Relaxed surfaces of InLi2 (Cmcm)

Miller indices refer to the conventional cell with roughly a = 4.7 Å, b = 10.0 Å, c = 4.7 Å. A slab's termination, or an adsorbate's site, needn't be the most stable one. Unless it was free, the lattice is the bulk crystal's, which may come from another functional.

A (110) slab (8 In and 16 Li atoms), relaxed in r2SCAN:
24
Lattice="4.7239 0 0 0 5.5179 0 0 0 30.6841" pbc="T T F"
Li 3.543 0.339 7.388
Li 1.181 3.999 7.84
In 3.543 2.889 8.731
In 1.181 1.207 9.021
Li 3.543 5.428 10.014
Li 1.181 3.781 10.649
Li 3.543 2.242 11.546
Li 1.181 0.732 12.096
In 3.543 4.845 12.814
In 1.181 3.28 13.584
Li 3.543 1.876 14.25
Li 1.181 0.38 14.963
Li 3.543 4.262 15.722
Li 1.181 2.766 16.434
In 3.543 1.361 17.1
In 1.181 5.315 17.87
Li 3.543 3.91 18.589
Li 1.181 2.4 19.139
Li 3.543 0.86 20.035
Li 1.181 4.732 20.67
In 3.543 3.435 21.664
In 1.181 1.753 21.954
Li 3.543 0.643 22.844
Li 1.181 4.303 23.296

A (131) slab (10 In and 20 Li atoms), relaxed in r2SCAN:
30
Lattice="6.6888 0 0 1.66 7.0716 0 0 0 23.8787" pbc="T T F"
Li 5.653 6.942 6.963
Li 0.967 0.086 7.174
In 2.636 2.332 7.275
Li 5.656 2.344 7.395
Li 7.555 4.634 7.417
In 4.089 4.717 7.398
In 7.445 7.042 9.312
Li 4.212 7.021 9.474
In 0.855 2.344 9.604
Li 2.43 4.651 9.708
Li 5.859 4.712 9.729
Li 4.106 2.388 9.78
Li 2.494 7.06 11.779
Li 5.895 2.278 11.859
In 5.882 7.052 11.866
Li 2.486 2.329 12.02
In 4.159 4.627 12.013
Li 7.547 4.619 12.099
Li 4.276 2.219 14.099
Li 4.183 6.967 14.15
Li 7.611 7.028 14.17
In 0.837 2.263 14.275
Li 5.829 4.658 14.405
In 2.596 4.637 14.567
Li 2.725 2.263 16.483
Li 2.486 7.045 16.462
In 5.952 6.962 16.48
In 5.745 2.275 16.603
Li 7.415 4.522 16.705
Li 4.388 4.737 16.916

A (021) slab (10 In and 20 Li atoms), relaxed in r2SCAN:
30
Lattice="4.7354 0 0 2.3677 6.8671 0 0 0 30.9955" pbc="T T F"
Li 4.735 2.208 7.448
Li 2.368 5.992 7.736
In 2.368 3.363 8.62
In 2.368 0.569 8.775
Li 4.735 4.693 9.403
Li 4.735 1.796 10.199
Li 2.368 5.713 10.64
Li 2.368 2.876 11.323
In 2.368 0.18 11.747
In 4.735 4.142 12.293
Li 4.735 1.385 12.998
Li 2.368 5.372 13.576
Li 2.368 2.496 14.088
Li 4.735 6.544 14.567
In 4.735 3.811 15.245
In 4.735 0.91 15.75
Li 2.368 5.044 16.429
Li 2.368 2.225 16.908
Li 4.735 6.216 17.419
Li 4.735 3.336 17.998
In 4.735 0.579 18.703
In 2.368 4.541 19.249
Li 2.368 1.845 19.673
Li 4.735 5.875 20.355
Li 4.735 2.925 20.796
Li 4.735 0.028 21.593
In 2.368 4.152 22.22
In 2.368 1.358 22.375
Li 4.735 5.596 23.26
Li 4.735 2.514 23.548

A (001) slab (6 In and 12 Li atoms), relaxed in r2SCAN:
18
Lattice="4.7354 0 0 2.3677 4.9841 0 0 0 26.1499" pbc="T T F"
Li 4.735 2.445 6.934
In 2.368 3.997 7.22
Li 2.368 0.783 7.319
In 4.735 0.885 9.448
Li 2.368 2.488 9.619
Li 4.735 4.021 9.56
Li 2.368 0.867 11.926
Li 4.735 2.403 11.883
In 2.368 4.117 11.873
Li 4.735 4.117 14.224
In 4.735 0.867 14.277
Li 2.368 2.581 14.267
Li 4.735 2.496 16.531
Li 2.368 0.963 16.59
In 2.368 4.099 16.702
Li 4.735 4.201 18.83
In 4.735 0.987 18.93
Li 2.368 2.539 19.215

A (152) slab (16 In and 32 Li atoms), relaxed in r2SCAN:
48
Lattice="7.2638 0 0 0.0149 10.5836 0 0 0 25.7892" pbc="T T F"
Li 6.325 1.497 7.355
Li 2.117 0.505 7.524
In 1.211 3.437 7.863
In 3.907 2.814 8.012
Li 5.994 4.644 8.041
Li 3.11 5.751 8.54
Li 5.007 8.237 8.635
Li 0.451 7.034 8.764
In 2.466 8.867 9.332
In 7.116 10.07 9.322
Li 4.391 0.451 9.62
Li 6.22 2.569 9.987
Li 1.743 1.624 10.134
In 0.912 4.706 10.519
In 5.473 5.95 10.516
Li 3.524 3.787 10.59
Li 2.854 6.771 11.221
Li 0.183 7.992 11.392
Li 4.683 8.974 11.517
Li 2.01 10.057 11.81
In 6.659 0.513 12.069
In 3.918 1.596 12.366
Li 5.909 3.761 12.547
Li 1.301 2.667 12.679
Li 0.514 5.774 13.11
Li 3.169 4.68 13.242
In 5.16 6.845 13.423
In 2.42 7.929 13.72
Li 7.084 8.968 13.979
Li 4.411 10.052 14.272
Li 1.632 0.449 14.398
Li 6.225 1.671 14.568
Li 5.555 4.655 15.199
In 3.606 2.492 15.273
In 0.903 3.736 15.27
Li 0.072 6.818 15.655
Li 2.859 5.872 15.802
Li 4.688 7.991 16.169
In 1.977 8.956 16.467
In 6.627 10.158 16.457
Li 1.364 1.407 17.025
Li 4.072 0.205 17.154
Li 5.969 2.691 17.249
Li 3.085 3.797 17.748
In 5.172 5.627 17.777
In 0.604 5.005 17.926
Li 6.962 7.936 18.265
Li 2.754 6.945 18.434

A (152) slab (24 In and 48 Li atoms), relaxed in r2SCAN:
72
Lattice="7.2638 0 0 0.0149 10.5836 0 0 0 31.5903" pbc="T T F"
Li 6.294 1.526 7.395
Li 2.049 0.535 7.499
In 1.147 3.46 7.861
In 3.844 2.813 8.021
Li 5.941 4.638 8.15
Li 3.068 5.738 8.571
Li 4.98 8.187 8.722
Li 0.41 7.012 8.804
In 2.426 8.881 9.301
In 7.09 10.041 9.327
Li 4.367 0.435 9.569
Li 1.704 1.587 10.11
Li 6.16 2.579 10.084
In 0.881 4.705 10.537
Li 3.486 3.779 10.588
In 5.433 5.907 10.624
Li 2.804 6.818 11.196
Li 0.136 7.994 11.426
Li 4.653 9.002 11.536
Li 1.965 10.039 11.824
In 6.651 0.499 12.07
In 3.91 1.525 12.256
Li 1.305 2.648 12.648
Li 5.825 3.74 12.771
Li 0.438 5.79 13.141
Li 3.069 4.807 13.155
In 5.124 6.856 13.456
In 2.378 7.896 13.724
Li 7.042 8.98 14.038
Li 4.358 10.037 14.286
Li 1.594 0.505 14.455
Li 6.167 1.596 14.638
In 3.579 2.625 14.991
In 0.843 3.714 15.159
Li 5.501 4.76 15.49
Li 2.821 5.84 15.811
Li 0.113 6.827 15.78
Li 4.698 7.907 16.101
In 2.092 8.954 16.432
In 6.619 10.042 16.599
Li 4.016 0.488 16.952
Li 1.326 1.579 17.135
Li 5.841 2.63 17.304
Li 3.156 3.687 17.553
In 0.557 4.771 17.866
In 5.075 5.811 18.135
Li 2.497 6.878 18.449
Li 7.13 7.861 18.435
Li 4.373 8.927 18.819
Li 1.629 10.02 18.943
In 6.273 0.559 19.334
In 3.533 1.584 19.52
Li 0.969 2.629 19.766
Li 5.545 3.666 20.054
Li 2.798 4.674 20.164
Li 0.131 5.849 20.394
In 4.766 6.761 20.966
Li 6.713 8.889 21.002
In 2.054 7.962 21.053
Li 1.216 0.497 21.48
Li 4.039 10.089 21.506
Li 5.816 1.649 22.022
In 3.109 2.627 22.263
In 0.509 3.787 22.289
Li 2.525 5.655 22.786
Li 5.219 4.48 22.868
Li 7.131 6.93 23.019
Li 4.257 8.03 23.44
In 6.355 9.854 23.569
In 1.788 9.208 23.73
Li 0.871 1.549 24.091
Li 3.889 0.558 24.195

A (101) slab (14 In and 28 Li atoms), relaxed in r2SCAN:
42
Lattice="6.6888 0 0 0 9.9683 0 0 0 24.3731" pbc="T T F"
Li 0.923 1.044 7.053
Li 4.267 3.94 7.053
Li 0.804 7.276 7.084
Li 4.148 7.677 7.084
In 3.967 0.774 7.36
In 0.623 4.21 7.36
In 2.585 5.838 8.727
In 5.93 9.114 8.727
Li 5.834 2.34 8.893
Li 2.489 2.644 8.893
Li 5.748 5.969 8.929
Li 2.404 8.983 8.929
In 0.845 0.863 10.529
In 4.189 4.121 10.529
Li 0.82 7.486 10.481
Li 4.164 7.466 10.481
Li 4.188 0.83 10.559
Li 0.844 4.154 10.559
Li 2.502 2.428 12.187
Li 5.847 2.556 12.187
Li 2.502 5.926 12.187
In 5.847 5.905 12.187
In 2.502 9.047 12.187
Li 5.847 9.026 12.187
Li 0.816 0.83 13.814
In 4.16 0.863 13.844
In 0.815 4.121 13.844
Li 4.161 4.154 13.814
Li 0.84 7.466 13.892
Li 4.185 7.486 13.892
Li 5.945 5.969 15.444
Li 2.601 8.983 15.444
Li 5.86 2.34 15.48
Li 2.515 2.644 15.48
In 2.419 5.838 15.647
In 5.764 9.114 15.647
In 1.037 0.774 17.013
In 4.382 4.21 17.013
Li 4.082 1.044 17.32
Li 0.737 3.94 17.32
Li 4.201 7.276 17.29
Li 0.857 7.677 17.29

A (241) slab (14 In and 28 Li atoms), relaxed in r2SCAN:
42
Lattice="7.2638 0 0 2.6631 9.5142 0 0 0 25.2854" pbc="T T F"
Li 4.595 3.296 7.398
Li 1.634 4.195 7.396
Li 4.977 0.196 7.873
In 2.487 1.235 8.017
In 7.066 2 7.976
Li 3.146 8.725 8.592
Li 5.82 7.591 8.804
In 3.861 5.41 9.209
Li 8.616 6.437 9.34
In 6.593 4.511 9.356
Li 1.906 3.368 9.893
Li 4.703 2.282 10.03
In 8.101 8.74 10.624
Li 2.826 0.19 10.727
Li 7.509 1.213 10.694
In 3.557 7.567 11.214
Li 6.233 6.531 11.356
Li 1.701 5.391 11.919
Li 4.375 4.479 11.984
Li 7.001 3.493 12.141
In 2.395 2.354 12.539
In 5.126 1.26 12.746
Li 0.519 0.121 13.144
Li 5.809 8.649 13.301
Li 8.483 7.737 13.366
Li 3.95 6.597 13.929
In 6.626 5.561 14.072
Li 7.275 2.401 14.591
Li 4.694 3.424 14.558
In 2.083 4.388 14.662
Li 2.818 1.332 15.256
Li 5.614 0.246 15.392
Li 8.831 6.691 15.945
In 3.59 8.617 15.929
In 6.323 7.718 16.077
Li 4.363 5.537 16.481
Li 7.038 4.403 16.694
In 0.454 1.614 17.309
In 5.034 2.379 17.268
Li 2.543 3.418 17.412
Li 2.925 0.318 17.888
Li 8.55 8.933 17.889

A (241) slab (22 In and 44 Li atoms), relaxed in r2SCAN:
66
Lattice="7.2638 0 0 2.6631 9.5142 0 0 0 31.7386" pbc="T T F"
Li 4.602 3.318 7.386
Li 1.628 4.209 7.376
In 7.058 2.027 7.898
Li 4.978 0.214 7.981
In 2.476 1.274 8.019
Li 3.152 8.749 8.559
Li 5.808 7.57 8.824
In 3.849 5.407 9.204
Li 8.608 6.487 9.25
In 6.607 4.507 9.373
Li 1.906 3.377 9.884
Li 4.705 2.307 10.053
Li 7.482 1.253 10.614
Li 2.829 0.196 10.673
In 8.112 8.692 10.752
In 3.573 7.578 11.191
Li 6.204 6.512 11.377
Li 1.625 5.465 11.773
Li 4.336 4.501 11.997
Li 7.025 3.451 12.265
In 2.388 2.332 12.497
In 5.123 1.277 12.784
Li 0.466 0.186 13.059
Li 5.786 8.68 13.256
Li 8.536 7.695 13.584
Li 3.976 6.619 13.924
In 6.583 5.522 14.086
In 2.048 4.494 14.461
Li 4.637 3.415 14.571
Li 7.322 2.368 14.894
Li 2.839 1.355 15.234
Li 5.522 0.293 15.524
In 3.517 8.73 15.74
In 6.242 7.705 15.999
Li 8.838 6.628 16.215
Li 4.257 5.566 16.505
Li 7.038 4.554 16.845
Li 2.459 3.506 17.167
In 5.048 2.427 17.277
In 0.513 1.399 17.653
Li 3.121 0.302 17.815
Li 8.488 8.741 18.155
Li 3.974 7.756 18.482
Li 6.631 6.736 18.68
In 1.973 5.644 18.955
In 4.709 4.59 19.241
Li 7.335 3.47 19.474
Li 2.761 2.421 19.741
Li 5.471 1.457 19.966
Li 0.892 0.409 20.361
In 6.187 8.857 20.548
In 8.911 7.743 20.986
Li 6.879 5.669 21.124
Li 4.267 6.725 21.066
Li 2.392 4.614 21.685
Li 5.191 3.544 21.855
In 7.754 2.414 22.366
Li 5.752 0.434 22.488
In 3.247 1.514 22.535
Li 3.951 8.866 22.914
Li 6.607 7.686 23.179
In 4.621 5.647 23.72
In 7.303 4.894 23.84
Li 2.118 6.707 23.758
Li 5.468 2.713 24.363
Li 2.494 3.603 24.352

A (111) slab (20 In and 40 Li atoms), relaxed in r2SCAN:
60
Lattice="6.6888 0 0 -3.3525 10.5144 0 0 0 30.2428" pbc="T T F"
Li 2.424 8.639 7.291
Li -0.657 8.796 7.277
Li -0.731 5.558 8.167
In 4.251 0.412 8.299
Li 0.832 0.461 8.389
In 2.245 5.921 8.429
Li 2.602 2.86 9.097
In 5.725 2.66 9.237
In -2.445 7.857 9.246
Li 0.773 8.013 9.553
Li 4.183 4.887 10.313
Li 0.756 4.598 10.435
Li -0.898 9.968 10.427
Li 2.579 10.003 10.456
Li 4.138 1.514 11.435
In 0.831 1.621 11.365
In -0.866 6.793 11.514
Li 2.546 6.812 11.54
In 2.519 3.777 12.442
Li -0.904 3.765 12.46
In 0.774 9.035 12.5
Li -2.447 9.022 12.551
Li 5.857 0.498 13.546
Li 2.462 0.662 13.52
Li 4.16 5.74 13.618
Li 0.822 5.856 13.557
In 4.16 2.628 14.584
Li 0.801 2.652 14.584
In 2.478 7.891 14.582
Li -0.845 7.858 14.66
Li 0.78 10.103 15.583
In -0.872 4.818 15.659
Li 2.486 4.794 15.659
In -2.543 10.07 15.66
Li 5.816 1.706 16.625
Li 2.466 1.591 16.686
Li 0.825 6.785 16.723
Li 4.119 6.949 16.697
In -0.839 8.926 17.743
Li 2.382 8.939 17.692
In 0.768 3.669 17.801
Li 4.191 3.681 17.783
Li 0.742 0.634 18.703
In 4.154 0.653 18.729
Li -0.85 5.933 18.808
In 2.456 5.826 18.877
Li 2.532 2.848 19.808
Li 0.834 7.993 19.816
Li 4.045 7.958 19.787
Li 5.794 2.56 19.93
Li -0.838 9.947 20.69
In 4.252 4.786 21.006
In 2.381 10.104 20.997
Li 0.686 4.586 21.146
In 1.043 1.526 21.814
In -0.964 7.034 21.944
Li 2.456 6.986 21.854
Li 4.019 1.888 22.076
Li 0.592 9.165 22.966
Li -2.489 9.322 22.951

A (010) slab (6 In and 12 Li atoms), relaxed in r2SCAN with the first 6 atoms held:
18
Lattice="4.7354 0 0 0 4.7239 0 0 0 27.7695" pbc="T T F"
Li 2.368 3.543 12.154
Li 0 1.181 12.309
Li 2.368 1.181 13.832
In 0 3.543 13.859
In 0 1.181 15.589
Li 2.368 3.543 15.615
Li 0 3.543 7.234
Li 2.368 1.181 7.365
In 2.368 3.543 8.824
Li 0 1.181 9.073
In 2.368 1.181 10.64
Li 0 3.543 10.641
Li 0 3.543 17.201
Li 2.368 1.181 17.283
Li 0 1.181 18.842
In 2.368 3.543 18.92
In 2.368 1.181 20.587
Li 0 3.543 20.826

A (023) slab (14 In and 28 Li atoms), relaxed in r2SCAN:
42
Lattice="4.7354 0 0 2.3677 15.6809 0 0 0 24.6369" pbc="T T F"
Li 4.735 3.773 7.254
Li 4.735 12.147 7.309
In 2.368 5.394 7.843
Li 4.735 6.998 7.836
In 2.368 13.81 7.981
Li 4.735 15.441 8.49
Li 2.368 8.332 8.733
Li 4.735 1.297 9.007
In 4.735 9.941 9.183
In 2.368 2.915 9.301
Li 2.368 11.461 9.565
Li 4.735 4.615 9.937
Li 4.735 12.994 10.132
Li 2.368 6.01 10.566
In 2.368 14.753 10.698
In 4.735 7.585 10.836
Li 2.368 0.72 11.184
Li 2.368 9.265 11.432
Li 4.735 2.124 11.735
Li 4.735 10.706 11.932
In 2.368 3.804 12.248
In 2.368 12.36 12.389
Li 4.735 5.459 12.705
Li 4.735 14.041 12.902
Li 2.368 6.899 13.205
Li 2.368 15.444 13.453
In 4.735 8.579 13.801
In 2.368 1.411 13.939
Li 2.368 10.154 14.071
Li 4.735 3.171 14.504
Li 4.735 11.55 14.7
Li 2.368 4.703 15.072
In 2.368 13.25 15.336
In 4.735 6.223 15.454
Li 4.735 14.868 15.63
Li 2.368 7.832 15.904
Li 4.735 0.723 16.147
In 2.368 2.354 16.656
Li 4.735 9.166 16.801
In 2.368 10.77 16.794
Li 4.735 4.017 17.327
Li 4.735 12.391 17.383

A (111) slab (10 In and 20 Li atoms), relaxed in r2SCAN with the first 12 atoms held:
30
Lattice="5.5179 0 0 2.0319 6.3727 0 0 0 29.1503" pbc="T T F"
In 4.267 1.257 11.433
Li 5.307 4.436 11.442
Li 1.665 0.328 12.46
In 2.705 3.506 12.468
Li 5.667 2.562 13.511
Li 6.823 5.703 13.561
Li 3.275 1.565 14.612
In 4.267 4.759 14.604
In 0.673 0.635 15.639
Li 1.665 3.829 15.63
Li 4.791 2.833 16.731
Li 5.667 6.064 16.682
Li 2.422 2.005 7.275
Li 3.41 4.922 7.263
In 6.183 4.046 8.157
Li 5.278 1.066 8.345
In 4.753 6.343 9.26
Li 3.706 3.302 9.489
Li 2.13 5.447 10.303
Li 1.319 2.182 10.409
Li 3.235 5.011 17.693
In 2.27 1.906 17.76
Li 5.168 0.943 18.734
In 6.188 4.121 18.887
Li 3.597 3.285 19.805
Li 4.653 6.268 19.753
Li 1.367 2.154 21.112
In 2.229 5.419 21.064
In 4.115 1.297 21.669
Li 4.937 4.548 21.988

A (113) slab (14 In and 28 Li atoms), relaxed in r2SCAN:
42
Lattice="5.5179 0 0 0.5778 13.6739 0 0 0 24.7069" pbc="T T F"
Li 2.453 0.447 7.151
Li 5.956 12.759 7.859
In 3.048 5.743 8.035
Li 0.285 4.605 8.118
In 3.27 11.487 8.154
Li 0.894 9.891 8.346
Li 3.339 2.992 8.539
In 0.659 1.733 8.948
Li 3.854 8.561 9.149
In 1.199 7.299 9.532
Li 3.66 0.435 9.783
Li 1.867 12.767 10.257
Li 4.426 5.913 10.393
In 4.914 11.301 10.495
Li 1.828 4.551 10.721
Li 2.228 10.095 11.016
In 4.715 3.156 11.077
Li 2.08 1.915 11.561
Li 5.394 8.669 11.667
Li 5.261 0.492 12.007
In 2.741 7.359 12.095
In 3.355 12.843 12.612
Li 0.257 6.036 12.7
Li 0.702 11.533 13.04
Li 3.438 4.613 13.146
In 0.803 3.372 13.63
Li 3.867 10.107 13.691
Li 3.69 1.977 13.985
In 1.182 8.901 14.212
Li 1.092 0.615 14.314
Li 4.229 7.434 14.45
Li 1.858 6.093 14.924
In 4.897 12.903 15.175
Li 2.242 11.641 15.558
In 4.859 4.795 15.758
Li 2.179 3.536 16.167
Li 5.202 10.311 16.361
Li 5.232 1.923 16.589
In 2.826 8.715 16.553
In 2.47 0.785 16.672
Li 5.658 7.443 16.848
Li 3.065 6.081 17.556
